Relaxed surfaces of ScNiIn (P-62m)

Miller indices refer to the conventional cell with roughly a = 7.2 Å, c = 3.3 Å. A slab's termination, or an adsorbate's site, needn't be the most stable one. Unless it was free, the lattice is the bulk crystal's, which may come from another functional.

A (11-21) slab (15 In, 15 Ni and 15 Sc atoms), relaxed in LDA with the first 13 atoms held:
45
Lattice="7.9137 0 0 -1.8055 7.705 0 0 0 25.9412" pbc="T T F"
In 4.451 5.615 11.046
Ni 2.869 3.618 11.13
Ni 6.825 1.955 12.357
Ni 0.346 7.091 12.357
Sc 4.8 0.104 12.593
Sc -0.994 4.697 12.593
In 4.451 2.948 13.013
In 1.855 5.006 13.013
Sc 1.56 1.968 13.112
In 5.885 7.424 13.5
Ni 4.303 5.428 13.584
Ni 3.586 1.196 14.811
Ni 0.346 3.764 14.811
Sc 4.029 1.025 7.859
Ni 5.512 3.428 7.883
Sc 0.079 4.157 7.859
Ni 2.081 6.149 7.883
In 6.994 1.319 7.96
In -0.311 7.111 7.96
Sc 4.774 6.022 8.27
In 3.007 3.793 8.422
Ni 1.454 1.835 8.656
Ni 5.357 0.092 9.776
Ni -1.133 5.237 9.776
Sc 5.494 2.833 10.187
Sc 1.505 5.996 10.187
Sc 0.126 0.16 10.63
In 3.003 1.143 10.588
In 0.428 3.184 10.588
Sc 6.227 1.908 15.038
Sc 0.437 6.499 15.038
In 5.912 4.76 15.446
In 3.285 6.842 15.446
Sc 3.009 3.795 15.542
In 1.181 1.49 15.862
Ni 5.713 7.206 16.169
Ni 4.988 3.027 17.227
Ni 1.809 5.547 17.227
Sc 3.653 0.755 17.379
Sc -0.098 3.729 17.379
Sc 4.43 5.588 17.858
In 6.539 1.046 18.053
In -0.473 6.606 18.053
Ni 1.112 1.403 18.347
In 2.651 3.345 18.482

A (30-32) slab (24 In, 24 Ni and 24 Sc atoms), relaxed in LDA:
72
Lattice="7.1608 0 0 0 15.9995 0 0 0 24.5935" pbc="T T F"
In 0.853 15.679 7.385
Sc 2.14 13.034 7.706
In 0.869 4.397 7.848
In 1.758 9.984 7.824
Ni 0.148 1.985 7.853
Sc 2.75 1.956 7.868
Ni 3.382 15.462 8.012
Ni 3.396 4.826 8.162
Sc 2.07 7.038 8.256
In 4.482 8.863 8.648
In 5.251 3.147 8.76
Sc 5.614 6.138 8.866
Ni 3.638 11.264 8.944
In 4.797 13.494 8.89
Ni 7.137 8.494 9.145
Sc 6.463 11.04 9.086
Ni 0.16 13.837 9.094
Sc 5.763 0.187 9.309
Sc 2.219 15.205 10.082
Ni 3.626 1.524 10.206
In 1.002 1.888 10.21
Ni 7.076 4.187 10.244
Ni 3.552 6.83 10.269
Sc 2.955 4.193 10.432
In 1.681 12.126 10.389
Sc 2.157 9.123 10.726
In 0.879 6.502 10.76
Sc 5.691 8.333 11.342
In 4.494 10.943 11.323
Ni 3.682 13.323 11.37
Ni 7.133 10.563 11.558
Sc 6.48 13.305 11.563
Ni 0.022 15.913 11.59
In 5.312 5.372 11.716
Sc 5.705 2.357 11.808
In 4.546 15.675 11.921
In 0.965 4.031 12.673
Sc 2.125 1.349 12.785
In 1.731 14.334 12.877
Ni 3.603 3.793 13.004
Sc 2.899 6.4 13.03
Ni 3.552 9.142 13.035
Ni 0.102 6.382 13.224
In 0.914 8.762 13.27
Sc 2.11 11.372 13.252
In 4.459 13.203 13.833
Sc 5.738 10.583 13.868
In 5.261 7.579 14.204
Sc 6.535 15.513 14.162
Ni 7.132 12.876 14.325
Ni 3.496 15.518 14.349
In 4.582 1.817 14.384
Ni 0.046 2.182 14.387
Sc 5.8 4.501 14.512
Sc 2.183 3.519 15.284
Ni 3.556 11.211 15.448
Ni 3.74 5.868 15.499
Sc 2.883 8.666 15.507
Ni 0.057 8.441 15.65
In 1.217 6.211 15.704
Sc 2.033 13.567 15.727
In 1.671 0.558 15.834
In 0.902 10.842 15.945
Sc 5.651 12.667 16.338
Ni 6.976 14.879 16.432
Ni 6.963 4.243 16.582
Ni 3.729 1.721 16.74
Sc 6.33 1.75 16.725
In 4.449 15.308 16.745
In 5.339 9.721 16.77
Sc 5.72 6.671 16.887
In 4.434 4.027 17.209

A (10-11) slab (12 In, 12 Ni and 12 Sc atoms), relaxed in LDA with the first 14 atoms held:
36
Lattice="7.1608 0 0 3.5804 7.0575 0 0 0 26.4569" pbc="T T F"
In 0.956 0.957 11.201
Ni 3.58 0.596 11.397
Sc 2.892 3.217 11.891
Ni 7.161 3.217 11.891
Ni 3.58 5.837 12.384
In 8.117 5.476 12.58
Sc 5.715 1.016 13.086
In 5.248 4.021 13.371
Sc 5.715 7.026 13.655
In 8.117 2.565 14.162
Ni 3.58 2.204 14.358
Sc 2.892 4.825 14.851
Ni 7.161 4.825 14.851
Ni 7.161 0.388 15.344
In 5.254 0.54 7.583
Sc 5.703 3.759 7.972
In 4.43 6.423 8.209
Ni 6.986 6.07 8.587
Ni 7.157 1.664 8.84
Sc 2.83 1.51 9.021
In 8.245 3.889 9.385
Ni 3.686 4.191 9.509
Sc 9.341 6.391 10.227
In 5.269 2.334 10.448
Sc 5.755 5.38 10.714
In 4.516 0.029 15.514
Sc 5.727 2.667 15.98
In 5.254 5.691 16.295
Sc 2.114 1.559 16.628
Ni 3.7 3.818 17.25
In 8.28 4.193 17.289
Sc 10.022 6.552 17.673
Ni 7.149 6.409 17.825
Ni 6.923 2.079 17.972
In 4.42 1.583 18.518
Sc 5.746 4.257 18.708

A (20-21) slab (15 In, 15 Ni and 15 Sc atoms), relaxed in LDA with the first 15 atoms held:
45
Lattice="7.1608 0 0 3.5804 9.1575 0 0 0 25.6054" pbc="T T F"
In 5.248 6.197 11.311
Sc 5.715 3.262 12.013
Ni 7.161 0.919 12.071
In 4.537 0.641 12.374
In 8.117 5.076 12.53
Ni 7.161 7.437 12.452
Sc 10.053 7.437 12.452
Ni 3.58 4.798 12.832
Sc 2.134 2.454 12.89
In 5.248 8.676 13.592
Sc 5.715 5.741 14.295
Ni 7.161 3.398 14.353
Ni 3.58 0.758 14.733
Sc 6.472 0.758 14.733
In 4.537 3.12 14.655
Sc 9.237 7.444 7.602
In 8.087 4.682 7.714
In 0.962 0.004 7.766
Ni 3.432 5.275 7.914
Sc 2.847 2.249 8.046
Ni 7.235 2.303 7.952
Sc 5.689 6.585 8.423
Ni 7.067 8.935 8.487
In 5.27 3.659 8.841
Ni 3.575 7.478 9.642
Sc 5.783 0.751 9.682
Ni 7.107 4.933 10.127
Sc 2.914 4.892 10.23
In 8.142 7.262 10.161
In 8.114 2.607 10.292
Ni 3.59 2.233 10.449
Sc 5.704 9.109 10.62
In 8.097 7.561 14.781
Sc 2.229 5.004 15.095
Ni 3.597 7.367 15.228
In 1.733 2.072 15.996
Sc 5.695 8.283 16.491
Ni 7.141 5.914 16.626
Sc 6.447 3.415 16.845
Ni 7.063 0.532 17.033
Ni 3.685 3.365 17.036
In 4.565 5.697 17.144
In 4.517 1.016 17.196
Sc 9.333 7.518 17.293
In 8.94 4.635 18.017
